Relaxed point defects in Ba7Sr5Mo4N16 (P21)

Each is one defect in a periodic cell, named by the atoms that it adds and removes. Nearby atoms may have rearranged, and its site needn't be the most stable one. Unless it was free, the lattice is the bulk crystal's, which may come from another functional.

Ru in place of one Mo atom (Ba14Mo7N32RuSr10, atomic moments summing to 1.5 μB), loosely relaxed in r2SCAN:
64
Lattice="10.0159 0 0.0034 0 10.6126 0 -0.0253 0 12.0148" pbc="T T T"
N 1.787 1.249 0.14
N 6.787 9.896 0.228
N 9.354 2.944 0.354
N 4.325 8.126 0.435
Sr 7.226 1.584 1.24
Ru 0.496 1.848 1.345
Sr 2.141 9.533 1.266
Ba 0.556 5.309 1.389
Ba 5.632 5.773 1.389
Mo 5.501 9.214 1.404
Sr 8.731 8.534 1.646
Ba 3.771 2.568 1.778
N 9.557 0.412 2.023
N 4.47 10.539 2.213
N 1.233 2.868 2.71
N 6.364 8.154 2.665
N 6.275 2.822 3.325
N 1.198 8.247 3.269
N 4.463 5.249 3.807
N 9.434 5.815 3.799
Ba 3.739 7.891 4.216
Ba 8.778 3.198 4.256
Ba 0.539 0.016 4.549
Ba 5.576 0.452 4.626
Mo 5.46 3.9 4.612
Mo 0.416 7.174 4.575
Sr 2.157 4.184 4.731
Sr 7.169 6.886 4.741
N 4.293 2.828 5.602
N 9.287 8.258 5.583
N 1.727 6.496 5.734
N 6.751 4.574 5.785
N 3.236 9.884 6.234
N 8.254 1.2 6.276
N 0.699 2.951 6.427
N 5.692 8.131 6.422
Sr 2.815 1.582 7.282
Sr 7.827 9.496 7.275
Mo 9.569 1.868 7.436
Ba 4.408 5.753 7.404
Mo 4.523 9.206 7.406
Ba 9.467 5.32 7.462
Ba 6.245 2.583 7.805
Ba 1.205 8.501 7.752
N 0.547 0.503 8.2
N 5.521 10.554 8.221
N 3.706 8.125 8.686
N 8.792 2.935 8.753
N 8.741 8.201 9.337
N 3.626 2.848 9.359
N 5.502 5.242 9.836
N 0.491 5.751 9.943
Ba 6.21 7.894 10.247
Sr 1.255 3.246 10.365
Ba 9.435 0.047 10.635
Ba 4.352 0.469 10.633
Mo 4.483 3.9 10.631
Mo 9.521 7.164 10.67
Sr 7.833 4.199 10.774
Sr 2.81 6.88 10.779
N 5.663 2.811 11.599
N 0.659 8.257 11.649
N 3.194 4.572 11.808
N 8.21 6.533 11.85

Ru in place of one Mo atom (Ba14Mo7N32RuSr10, charge +2), loosely relaxed in r2SCAN:
64
Lattice="10.0159 0 0.0034 0 10.6126 0 -0.0253 0 12.0148" pbc="T T T"
N 1.786 1.224 0.18
N 6.766 9.891 0.237
N 9.346 2.942 0.392
N 4.3 8.12 0.444
Sr 7.186 1.582 1.249
Sr 2.15 9.531 1.224
Ba 0.623 5.281 1.301
Mo 0.481 1.842 1.363
Ba 5.608 5.753 1.375
Mo 5.478 9.207 1.408
Sr 8.673 8.568 1.59
Ba 3.792 2.561 1.784
N 9.544 0.405 2.091
N 4.446 10.516 2.237
N 1.252 2.878 2.717
N 6.349 8.14 2.668
N 6.279 2.852 3.338
N 1.163 8.202 3.304
N 9.493 5.884 3.838
N 4.47 5.291 3.855
Ba 3.776 7.92 4.188
Ba 8.768 3.171 4.277
Ba 0.599 0.1 4.562
Ba 5.587 0.468 4.624
Mo 5.477 3.926 4.627
Ru 0.406 7.201 4.562
Sr 2.192 4.16 4.735
Sr 7.137 6.891 4.728
N 9.327 8.237 5.534
N 4.309 2.855 5.612
N 1.664 6.566 5.649
N 6.797 4.591 5.788
N 8.311 1.168 6.239
N 3.213 9.858 6.2
N 0.71 2.965 6.43
N 5.699 8.129 6.377
Sr 2.849 1.579 7.291
Sr 7.792 9.508 7.288
Mo 9.592 1.861 7.432
Ba 4.483 5.729 7.445
Mo 4.512 9.189 7.366
Ba 9.402 5.283 7.527
Ba 6.255 2.552 7.814
Ba 1.203 8.538 7.776
N 0.587 0.513 8.205
N 5.513 10.54 8.164
N 3.694 8.102 8.638
N 8.794 2.911 8.745
N 3.648 2.855 9.348
N 8.741 8.17 9.296
N 5.494 5.256 9.864
N 0.457 5.712 9.982
Ba 6.196 7.906 10.249
Sr 1.263 3.207 10.338
Ba 9.434 0.041 10.611
Ba 4.366 0.462 10.614
Mo 4.475 3.901 10.639
Mo 9.505 7.156 10.669
Sr 7.822 4.204 10.786
Sr 2.809 6.872 10.754
N 5.652 2.809 11.6
N 0.646 8.253 11.643
N 3.168 4.563 11.812
N 8.191 6.553 11.85

Ru in place of one Mo atom (Ba14Mo7N32RuSr10, charge -3, atomic moments summing to 0.8 μB), loosely relaxed in r2SCAN:
64
Lattice="10.0159 0 0.0034 0 10.6126 0 -0.0253 0 12.0148" pbc="T T T"
N 1.718 1.229 0.109
N 6.768 9.877 0.141
N 9.288 3.006 0.329
N 4.31 8.113 0.381
Sr 7.123 1.565 1.198
Sr 2.173 9.523 1.225
Mo 0.41 1.877 1.297
Ba 5.605 5.828 1.338
Mo 5.476 9.224 1.338
Ba 0.555 5.341 1.421
Sr 8.748 8.627 1.641
Ba 3.718 2.629 1.786
N 9.389 0.519 2.036
N 4.508 0.02 2.056
N 1.193 2.87 2.643
N 6.304 8.215 2.655
N 1.059 8.385 3.059
N 6.245 2.731 3.286
N 4.371 5.14 3.638
N 9.732 5.528 4.035
Ru 0.043 7.303 4.242
Ba 8.738 3.103 4.272
Ba 0.479 0.003 4.518
Mo 5.411 3.855 4.519
Ba 3.347 7.641 4.473
Ba 5.507 0.33 4.553
Sr 7.124 6.965 4.732
Sr 2.099 4.314 4.821
N 4.303 2.765 5.547
N 6.706 4.582 5.632
N 9.257 8.345 5.591
N 3.206 9.895 6.228
N 8.219 1.207 6.32
N 0.703 2.856 6.373
N 2.238 6.147 6.525
N 5.717 8.196 6.463
Sr 2.811 1.611 7.238
Ba 9.84 5.388 7.313
Sr 7.85 9.508 7.256
Mo 9.567 1.868 7.443
Ba 4.535 5.767 7.435
Mo 4.536 9.291 7.41
Ba 6.268 2.651 7.722
Ba 1.272 8.423 7.679
N 5.507 0.087 8.142
N 0.547 0.521 8.239
N 8.82 2.972 8.748
N 3.768 8.363 8.817
N 3.622 2.886 9.333
N 8.758 8.192 9.319
N 5.449 5.317 10.008
N 0.47 5.73 10.015
Ba 6.233 7.933 10.222
Sr 1.218 3.253 10.335
Ba 9.431 0.006 10.599
Ba 4.305 0.449 10.574
Mo 4.442 3.907 10.661
Sr 7.813 4.263 10.719
Sr 2.799 6.866 10.705
Mo 9.524 7.167 10.677
N 5.624 2.802 11.591
N 0.686 8.281 11.6
N 3.126 4.551 11.822
N 8.203 6.563 11.866

Ru in place of one Mo atom (Ba14Mo7N32RuSr10, charge -1, atomic moments summing to 0.8 μB), loosely relaxed in r2SCAN:
64
Lattice="10.0159 0 0.0034 0 10.6126 0 -0.0253 0 12.0148" pbc="T T T"
N 1.789 1.204 0.168
N 6.8 9.869 0.228
N 9.344 2.943 0.352
N 4.336 8.104 0.443
Sr 7.173 1.59 1.218
Sr 2.179 9.499 1.248
Mo 0.472 1.841 1.335
Ba 0.591 5.309 1.366
Ba 5.64 5.742 1.355
Mo 5.515 9.195 1.406
Sr 8.741 8.538 1.652
Ba 3.788 2.586 1.791
N 9.498 0.43 2.061
N 4.49 10.524 2.214
N 1.241 2.862 2.695
N 6.378 8.133 2.667
N 1.207 8.254 3.263
N 6.286 2.797 3.351
N 4.465 5.224 3.792
N 9.426 5.828 3.767
Ba 3.744 7.862 4.24
Ba 8.777 3.212 4.257
Ba 0.527 0.008 4.557
Ba 5.584 0.436 4.63
Mo 5.465 3.89 4.622
Mo 0.412 7.176 4.557
Sr 7.166 6.879 4.747
Sr 2.169 4.18 4.754
N 4.299 2.815 5.611
N 9.281 8.252 5.574
N 1.716 6.493 5.711
N 6.758 4.572 5.787
N 3.244 9.889 6.246
N 8.211 1.199 6.268
N 0.674 2.917 6.396
N 5.7 8.142 6.41
Sr 2.806 1.594 7.3
Sr 7.834 9.49 7.275
Mo 9.543 1.849 7.418
Mo 4.53 9.197 7.414
Ba 9.465 5.283 7.471
Ba 4.437 5.691 7.502
Ba 1.221 8.469 7.735
Ba 6.228 2.569 7.826
N 0.51 0.46 8.151
N 5.536 10.53 8.246
N 3.71 8.086 8.665
N 8.791 2.903 8.762
N 3.596 2.95 9.268
N 8.761 8.208 9.334
N 5.417 5.311 9.936
N 0.52 5.766 9.917
Ba 6.213 7.917 10.248
Sr 1.251 3.277 10.356
Ba 9.453 0.034 10.605
Ba 4.381 0.612 10.66
Ru 4.402 3.921 10.672
Mo 9.537 7.159 10.662
Sr 7.737 4.205 10.768
Sr 2.856 6.829 10.772
N 0.674 8.25 11.642
N 5.665 2.862 11.656
N 8.23 6.522 11.841
N 3.101 4.511 11.875

Ru in place of one Mo atom (Ba14Mo7N32RuSr10, charge +1, atomic moments summing to 0.8 μB), relaxed in r2SCAN:
64
Lattice="10.0159 0 0.0034 0 10.6126 0 -0.0253 0 12.0148" pbc="T T T"
N 1.791 1.236 0.146
N 6.77 9.897 0.188
N 9.329 2.951 0.346
N 4.332 8.106 0.429
Sr 7.196 1.572 1.243
Mo 0.474 1.859 1.321
Sr 2.158 9.511 1.262
Ba 0.519 5.344 1.418
Ba 5.677 5.78 1.411
Mo 5.503 9.212 1.385
Sr 8.736 8.561 1.66
Ba 3.781 2.578 1.781
N 9.505 0.443 2.045
N 4.488 10.554 2.184
N 1.244 2.897 2.661
N 6.371 8.167 2.657
N 6.284 2.821 3.324
N 1.188 8.238 3.263
N 4.474 5.252 3.804
N 9.436 5.809 3.823
Ba 3.742 7.891 4.219
Ba 8.782 3.198 4.289
Ba 0.513 0.008 4.558
Ba 5.585 0.441 4.622
Mo 5.467 3.899 4.614
Mo 0.419 7.176 4.586
Sr 2.161 4.191 4.732
Sr 7.169 6.886 4.75
N 4.295 2.824 5.595
N 9.288 8.257 5.59
N 1.742 6.508 5.74
N 6.747 4.573 5.794
N 3.251 9.891 6.237
N 8.274 1.191 6.303
N 0.717 2.949 6.439
N 5.69 8.122 6.436
Sr 2.834 1.576 7.265
Sr 7.825 9.488 7.28
Ba 9.485 5.326 7.449
Ba 4.372 5.759 7.368
Mo 4.525 9.203 7.415
Mo 9.59 1.874 7.453
Ba 1.212 8.529 7.74
Ba 6.269 2.569 7.775
N 0.59 0.537 8.243
N 5.516 10.55 8.238
N 3.704 8.116 8.695
N 8.803 2.946 8.763
N 3.645 2.914 9.338
N 8.76 8.168 9.33
N 5.441 5.215 9.852
N 0.504 5.724 9.967
Ba 6.225 7.922 10.243
Sr 1.219 3.229 10.332
Ba 9.432 0.012 10.629
Ba 4.323 0.448 10.639
Ru 4.462 3.904 10.626
Mo 9.524 7.14 10.678
Sr 7.819 4.202 10.759
Sr 2.807 6.885 10.77
N 5.625 2.85 11.586
N 0.656 8.237 11.656
N 3.214 4.52 11.781
N 8.191 6.516 11.842

Sb in place of one Mo atom (Ba14Mo7N32SbSr10, charge -1), loosely relaxed in r2SCAN:
64
Lattice="10.0159 0 0.0034 0 10.6126 0 -0.0253 0 12.0148" pbc="T T T"
N 1.871 1.137 0.001
N 6.742 9.896 0.228
N 9.293 3.013 0.295
N 4.315 8.097 0.455
Sr 7.244 1.589 1.22
Sb 0.523 1.848 1.342
Sr 2.145 9.498 1.263
Ba 0.561 5.313 1.395
Ba 5.647 5.76 1.397
Mo 5.486 9.203 1.416
Sr 8.726 8.559 1.665
Ba 3.799 2.563 1.788
N 9.467 0.34 2.115
N 4.457 10.513 2.253
N 6.363 8.138 2.666
N 1.331 2.96 2.796
N 6.298 2.827 3.328
N 1.205 8.2 3.273
N 9.409 5.815 3.821
N 4.522 5.275 3.854
Ba 8.822 3.185 4.238
Ba 3.743 7.897 4.221
Ba 0.524 10.602 4.546
Ba 5.619 0.454 4.628
Mo 5.501 3.898 4.631
Mo 0.41 7.159 4.588
Sr 2.195 4.179 4.749
Sr 7.158 6.878 4.742
N 4.331 2.823 5.617
N 9.28 8.25 5.594
N 6.787 4.563 5.814
N 1.724 6.495 5.756
N 3.238 9.882 6.222
N 8.26 1.187 6.272
N 0.702 2.951 6.432
N 5.693 8.13 6.428
Sr 2.82 1.579 7.269
Sr 7.822 9.494 7.279
Mo 9.571 1.866 7.433
Ba 9.451 5.306 7.43
Ba 4.399 5.754 7.408
Mo 4.516 9.207 7.404
Ba 6.245 2.569 7.822
Ba 1.201 8.502 7.75
N 0.564 0.513 8.199
N 5.511 10.557 8.205
N 8.785 2.938 8.734
N 3.693 8.128 8.684
N 3.619 2.898 9.311
N 8.742 8.226 9.331
N 5.459 5.292 9.852
N 0.473 5.762 9.909
Ba 6.199 7.945 10.25
Sr 1.236 3.25 10.333
Ba 9.488 0.061 10.641
Ba 4.257 0.484 10.639
Mo 4.462 3.918 10.619
Mo 9.509 7.167 10.659
Sr 7.823 4.21 10.763
Sr 2.799 6.877 10.775
N 5.637 2.815 11.569
N 0.657 8.235 11.649
N 3.171 4.571 11.805
N 8.181 6.554 11.821

Sb in place of one Mo atom (Ba14Mo7N32SbSr10, charge +1), loosely relaxed in r2SCAN:
64
Lattice="10.0159 0 0.0034 0 10.6126 0 -0.0253 0 12.0148" pbc="T T T"
N 1.762 1.273 0.13
N 6.634 9.962 0.149
N 9.31 2.928 0.273
N 4.215 8.146 0.354
Ba 0.721 5.36 1.138
Sr 2.03 9.51 1.15
Sr 7.171 1.618 1.169
Ba 5.584 5.844 1.249
Mo 0.457 1.906 1.297
Mo 5.363 9.257 1.331
Sr 8.61 8.612 1.568
Ba 3.772 2.583 1.69
N 9.503 0.483 2.047
N 4.311 10.535 2.175
N 1.217 3.031 2.59
N 6.238 8.233 2.615
N 1.042 8.027 2.923
N 6.338 2.759 3.289
N 4.536 5.236 3.741
Ba 3.553 7.821 4.048
Ba 8.845 3.049 4.283
Sb 0.114 6.816 4.265
Ba 5.484 0.412 4.519
Mo 5.55 3.881 4.535
Ba 0.46 10.33 4.518
Sr 2.277 4.035 4.643
Sr 6.939 6.937 4.65
N 4.376 2.825 5.526
N 9.188 8.007 5.64
N 6.868 4.572 5.682
N 3.028 9.821 6.088
N 2.174 6.009 6.224
N 8.459 1.043 6.326
N 5.537 8.111 6.301
N 0.72 3.021 6.41
Sr 7.678 9.371 7.144
Sr 2.893 1.629 7.214
N 1.946 6.278 7.335
Mo 4.363 9.209 7.261
Ba 4.711 5.715 7.434
Mo 9.662 1.929 7.478
Ba 9.241 5.432 7.49
Ba 6.296 2.486 7.732
Ba 1.051 8.876 7.893
N 5.36 10.603 7.98
N 0.772 0.82 8.462
N 3.61 8.256 8.646
N 8.739 2.994 8.687
N 3.688 2.943 9.237
N 8.599 8.12 9.187
N 5.515 5.332 9.901
N 0.28 5.678 10.083
Sr 1.248 3.188 10.226
Ba 6.099 8.002 10.201
Ba 4.209 0.501 10.51
Ba 9.305 0.132 10.638
Mo 4.466 3.946 10.585
Sr 2.706 6.873 10.597
Mo 9.387 7.208 10.624
Sr 7.827 4.283 10.739
N 0.584 8.37 11.427
N 5.61 2.835 11.553
N 3.131 4.589 11.73
N 8.098 6.678 11.869

Sb in place of one Mo atom (Ba14Mo7N32SbSr10, charge +3), loosely relaxed in r2SCAN:
64
Lattice="10.0159 0 0.0034 0 10.6126 0 -0.0253 0 12.0148" pbc="T T T"
N 1.778 1.281 0.13
N 6.626 9.995 0.151
N 9.32 2.93 0.298
N 4.207 8.162 0.341
Ba 0.769 5.329 1.084
Sr 2.032 9.531 1.119
Sr 7.176 1.647 1.175
Ba 5.576 5.834 1.226
Mo 0.474 1.902 1.301
Mo 5.355 9.271 1.316
Sr 8.574 8.681 1.482
Ba 3.787 2.58 1.689
N 9.535 0.464 2.045
N 4.293 10.52 2.193
N 1.231 3.013 2.612
N 6.244 8.226 2.583
N 1.029 7.942 2.93
N 6.33 2.795 3.297
N 4.554 5.295 3.808
Ba 3.643 7.906 3.977
Ba 8.843 3.012 4.291
Sb 0.105 6.864 4.277
Ba 5.492 0.429 4.509
Ba 0.511 10.435 4.515
Mo 5.561 3.905 4.558
Sr 2.298 3.996 4.641
Sr 6.882 6.923 4.627
N 4.39 2.842 5.542
N 9.196 7.99 5.603
N 6.906 4.578 5.69
N 2.998 9.807 6.059
N 5.52 8.122 6.23
N 8.489 1.014 6.319
N 0.716 3.04 6.415
N 2.129 5.944 6.411
Sr 7.639 9.372 7.143
Sr 2.914 1.633 7.223
Mo 4.323 9.16 7.212
Mo 9.675 1.921 7.471
Ba 9.161 5.39 7.536
Ba 4.82 5.657 7.462
N 1.96 6.291 7.481
Ba 6.295 2.433 7.745
Ba 1.01 8.91 7.891
N 5.299 10.538 7.99
N 0.8 0.828 8.463
N 3.565 8.093 8.528
N 8.734 2.959 8.686
N 3.704 2.988 9.221
N 8.588 8.096 9.154
N 5.543 5.347 9.929
N 0.259 5.669 10.087
Sr 1.252 3.18 10.224
Ba 6.081 8.029 10.196
Ba 4.225 0.533 10.54
Ba 9.294 0.183 10.634
Mo 4.479 3.966 10.591
Sr 2.692 6.89 10.606
Mo 9.373 7.209 10.615
Sr 7.832 4.273 10.775
N 0.557 8.389 11.416
N 5.605 2.831 11.549
N 3.131 4.602 11.731
N 8.083 6.696 11.859

Sb in place of one Mo atom (Ba14Mo7N32SbSr10, atomic moments summing to 0.6 μB), loosely relaxed in r2SCAN:
64
Lattice="10.0159 0 0.0034 0 10.6126 0 -0.0253 0 12.0148" pbc="T T T"
N 1.71 1.278 0.094
N 6.69 9.976 0.098
N 9.283 2.983 0.306
N 4.258 8.165 0.317
Sr 2.078 9.526 1.101
Sr 7.154 1.633 1.151
Ba 0.722 5.393 1.172
Mo 0.431 1.934 1.294
Ba 5.576 5.845 1.254
Mo 5.424 9.277 1.287
Sr 8.677 8.643 1.587
Ba 3.749 2.613 1.699
N 9.441 0.555 2.059
N 4.396 10.586 2.116
N 1.217 3.045 2.592
N 6.284 8.242 2.57
N 1.081 8.167 2.892
N 6.295 2.876 3.239
N 4.49 5.324 3.791
Ba 3.627 7.967 3.993
Ba 8.813 3.14 4.226
Sb 0.296 6.947 4.346
Ba 5.584 0.478 4.528
Mo 5.519 3.954 4.534
Ba 0.483 10.446 4.484
Sr 7.052 7.015 4.637
Sr 2.242 4.166 4.747
N 4.369 2.859 5.522
N 9.174 8.196 5.548
N 6.858 4.635 5.666
N 3.093 9.867 6.061
N 8.22 1.18 6.195
N 0.664 2.864 6.307
N 5.633 8.205 6.28
N 2.039 5.438 6.954
Sr 2.81 1.602 7.179
Mo 4.432 9.274 7.241
Sr 7.762 9.459 7.159
Mo 9.539 1.841 7.359
Ba 4.741 5.824 7.363
Ba 9.27 5.348 7.525
Ba 1.115 8.533 7.638
Ba 6.226 2.582 7.738
N 5.396 0.059 7.996
N 0.522 0.486 8.146
N 2.084 5.785 8.095
N 3.685 8.278 8.595
N 8.76 2.904 8.693
N 8.628 8.031 9.158
N 3.625 2.847 9.291
N 5.517 5.276 9.824
N 0.159 5.581 10.208
Ba 6.111 7.987 10.174
Sr 1.216 3.223 10.257
Ba 9.371 0.071 10.533
Ba 4.273 0.482 10.503
Sr 2.685 6.875 10.529
Mo 4.438 3.935 10.559
Sr 7.801 4.275 10.74
Mo 9.359 7.173 10.654
N 5.583 2.848 11.547
N 0.58 8.322 11.458
N 3.124 4.624 11.706
N 8.028 6.711 11.883

Sb in place of one Mo atom (Ba14Mo7N32SbSr10, charge +2, atomic moments summing to 0.6 μB), loosely relaxed in r2SCAN:
64
Lattice="10.0159 0 0.0034 0 10.6126 0 -0.0253 0 12.0148" pbc="T T T"
N 1.771 1.273 0.131
N 6.622 9.983 0.155
N 9.321 2.927 0.286
N 4.207 8.153 0.355
Ba 0.751 5.337 1.112
Sr 2.031 9.523 1.143
Sr 7.181 1.636 1.172
Ba 5.575 5.832 1.245
Mo 0.471 1.903 1.302
Mo 5.355 9.264 1.329
Sr 8.579 8.658 1.516
Ba 3.777 2.576 1.678
N 9.528 0.47 2.052
N 4.298 10.52 2.202
N 1.226 3.023 2.604
N 6.239 8.224 2.599
N 1.04 7.946 2.927
N 6.333 2.777 3.292
N 4.557 5.271 3.788
Ba 3.604 7.877 4.014
Ba 8.836 3.037 4.291
Sb 0.102 6.844 4.288
Ba 5.499 0.421 4.533
Ba 0.486 10.378 4.523
Mo 5.566 3.893 4.553
Sr 2.3 3.998 4.639
Sr 6.899 6.934 4.649
N 4.391 2.829 5.535
N 9.186 8.015 5.617
N 6.891 4.577 5.697
N 3.01 9.815 6.079
N 2.131 6.031 6.188
N 8.485 1.023 6.319
N 5.519 8.109 6.272
N 0.72 3.027 6.411
Sr 7.651 9.375 7.15
Sr 2.905 1.628 7.223
Mo 4.34 9.189 7.245
N 1.932 6.277 7.299
Mo 9.672 1.924 7.479
Ba 9.2 5.403 7.536
Ba 4.726 5.686 7.45
Ba 6.303 2.464 7.739
Ba 1.032 8.881 7.894
N 5.335 10.575 7.986
N 0.787 0.82 8.462
N 3.586 8.186 8.596
N 8.742 2.972 8.694
N 3.698 2.958 9.234
N 8.594 8.111 9.177
N 5.53 5.337 9.906
N 0.275 5.681 10.09
Sr 1.256 3.187 10.224
Ba 6.087 8.012 10.2
Ba 4.215 0.515 10.523
Ba 9.306 0.154 10.633
Mo 4.475 3.955 10.587
Sr 2.701 6.884 10.605
Mo 9.38 7.212 10.627
Sr 7.832 4.28 10.759
N 0.571 8.379 11.434
N 5.614 2.835 11.55
N 3.136 4.6 11.73
N 8.091 6.684 11.871

Hf in place of one Mo atom (Ba14HfMo7N32Sr10, charge -2), loosely relaxed in r2SCAN:
64
Lattice="10.0159 0 0.0034 0 10.6126 0 -0.0253 0 12.0148" pbc="T T T"
N 6.747 9.873 0.226
N 9.262 3.014 0.311
N 4.323 8.077 0.455
Sr 7.213 1.58 1.22
Sr 2.169 9.482 1.251
Hf 0.494 1.828 1.353
Ba 0.535 5.27 1.405
Ba 5.666 5.741 1.398
Mo 5.499 9.185 1.415
Sr 8.744 8.593 1.686
Ba 3.788 2.57 1.782
N 9.363 0.379 2.22
N 4.482 10.504 2.251
N 1.352 3.031 2.749
N 6.371 8.114 2.665
N 6.302 2.845 3.335
N 1.196 8.207 3.285
N 9.4 5.821 3.841
N 4.549 5.299 3.884
Ba 8.847 3.181 4.204
Ba 3.739 7.92 4.22
Ba 0.469 10.605 4.535
Ba 5.661 0.457 4.612
Mo 5.516 3.904 4.647
Mo 0.408 7.161 4.598
Sr 7.158 6.874 4.749
Sr 2.214 4.182 4.76
N 4.351 2.816 5.628
N 9.271 8.237 5.612
N 6.795 4.565 5.84
N 1.73 6.504 5.764
N 3.248 9.884 6.225
N 8.241 1.181 6.273
N 0.694 2.946 6.419
N 5.694 8.121 6.432
Sr 2.81 1.578 7.256
Sr 7.822 9.488 7.292
Mo 9.564 1.861 7.419
Ba 9.448 5.302 7.431
Ba 4.385 5.75 7.403
Mo 4.521 9.207 7.404
Ba 1.202 8.497 7.749
Ba 6.244 2.569 7.838
N 0.555 0.5 8.172
N 5.52 10.554 8.2
N 8.788 2.931 8.724
N 3.691 8.128 8.684
N 3.609 2.905 9.294
N 8.744 8.219 9.323
N 5.45 5.302 9.827
N 0.466 5.753 9.913
Ba 6.201 7.951 10.25
Sr 1.236 3.225 10.366
Ba 9.538 0.064 10.638
Mo 4.459 3.926 10.6
Ba 4.246 0.488 10.656
Sr 7.827 4.215 10.741
Mo 9.502 7.162 10.66
Sr 2.797 6.872 10.776
N 5.639 2.827 11.541
N 0.657 8.22 11.652
N 3.181 4.581 11.796
N 8.158 6.559 11.802
N 1.838 1.078 11.998

Hf in place of one Mo atom (Ba14HfMo7N32Sr10, atomic moments summing to 1.3 μB), loosely relaxed in r2SCAN:
64
Lattice="10.0159 0 0.0034 0 10.6126 0 -0.0253 0 12.0148" pbc="T T T"
N 1.785 1.236 0.154
N 6.837 9.879 0.187
N 9.339 2.943 0.364
N 4.365 8.122 0.423
Sr 7.183 1.574 1.238
Sr 2.213 9.537 1.211
Mo 0.475 1.847 1.341
Ba 0.6 5.298 1.296
Ba 5.743 5.785 1.409
Mo 5.544 9.228 1.369
Sr 8.765 8.546 1.673
Ba 3.792 2.611 1.768
N 9.498 0.445 2.065
N 4.556 10.602 2.14
N 1.249 2.885 2.687
N 6.375 8.21 2.685
N 1.245 8.292 3.167
N 6.302 2.837 3.332
N 9.21 5.84 3.52
N 4.505 5.277 3.843
Ba 3.767 7.922 4.176
Ba 8.803 3.23 4.256
Hf 0.402 7.098 4.545
Ba 0.506 0.004 4.575
Ba 5.624 0.46 4.621
Mo 5.5 3.908 4.628
Sr 2.222 4.099 4.762
Sr 7.105 6.915 4.765
N 4.328 2.822 5.606
N 9.244 8.262 5.673
N 6.789 4.575 5.795
N 1.752 6.312 5.912
N 3.191 9.859 6.199
N 8.243 1.195 6.292
N 0.716 2.908 6.425
N 5.652 8.133 6.433
Sr 2.831 1.562 7.282
Sr 7.795 9.507 7.311
Mo 9.567 1.854 7.439
Ba 4.367 5.763 7.386
Mo 4.478 9.214 7.391
Ba 9.502 5.309 7.513
Ba 6.247 2.599 7.802
Ba 1.178 8.535 7.796
N 0.539 0.496 8.228
N 5.458 10.591 8.172
N 3.67 8.163 8.706
N 8.803 2.934 8.754
N 8.749 8.181 9.341
N 3.625 2.852 9.351
N 5.476 5.259 9.834
N 0.473 5.718 10.008
Ba 6.202 7.89 10.228
Sr 1.259 3.206 10.348
Ba 4.363 0.47 10.626
Mo 4.477 3.906 10.628
Ba 9.392 0.034 10.651
Mo 9.509 7.156 10.694
Sr 7.819 4.199 10.76
Sr 2.812 6.875 10.796
N 5.666 2.814 11.581
N 0.645 8.26 11.667
N 3.192 4.567 11.81
N 8.181 6.531 11.844

Hf in place of one Mo atom (Ba14HfMo7N32Sr10, charge +2), loosely relaxed in r2SCAN:
64
Lattice="10.0159 0 0.0034 0 10.6126 0 -0.0253 0 12.0148" pbc="T T T"
N 6.78 9.862 0.133
N 1.774 1.21 0.238
N 9.287 2.842 0.345
N 4.331 8.062 0.468
Sr 7.118 1.545 1.248
Ba 0.708 5.2 1.186
Sr 2.208 9.53 1.201
Ba 5.722 5.709 1.266
Mo 0.431 1.814 1.383
Mo 5.55 9.179 1.357
Sr 8.763 8.532 1.611
Ba 3.746 2.57 1.778
N 9.527 0.366 2.134
N 4.564 10.52 2.161
N 1.133 2.92 2.718
N 6.449 8.144 2.663
N 1.14 8.019 3.062
N 6.329 2.784 3.332
N 0.283 7.122 3.415
N 4.361 5.094 3.575
Ba 4.048 7.693 3.959
Ba 8.744 3.219 4.383
Mo 5.475 3.938 4.509
Ba 5.627 0.473 4.632
Ba 0.437 0.225 4.69
Sr 2.213 4.114 4.778
Sr 7.451 7.097 4.835
Hf 1.162 7.713 5.313
N 4.367 2.876 5.582
N 6.814 4.737 5.562
N 9.422 8.222 6.046
N 2.705 9.337 6.022
N 1.838 6.117 6.192
N 5.575 8.156 6.248
N 8.252 1.125 6.354
N 0.681 2.813 6.367
Sr 2.836 1.577 7.248
Mo 4.26 9.108 7.177
Sr 7.685 9.465 7.35
Ba 4.307 5.713 7.368
Mo 9.556 1.893 7.508
Ba 9.611 5.446 7.586
N 5.028 0.087 7.721
Ba 6.219 2.672 7.716
Ba 1.121 8.781 8.367
N 0.61 0.726 8.489
N 8.74 3.048 8.691
N 3.746 8.186 8.693
N 3.615 2.825 9.3
N 8.637 8.089 9.392
N 5.406 5.245 9.897
N 0.431 5.666 10.144
Ba 6.135 7.812 10.227
Sr 1.216 3.071 10.309
Ba 4.332 0.425 10.49
Mo 4.427 3.849 10.626
Ba 9.247 0.051 10.79
Sr 7.8 4.181 10.753
Sr 2.813 6.799 10.776
Mo 9.456 7.121 10.761
N 5.616 2.754 11.569
N 0.631 8.297 11.607
N 3.118 4.49 11.802
N 8.182 6.501 11.967
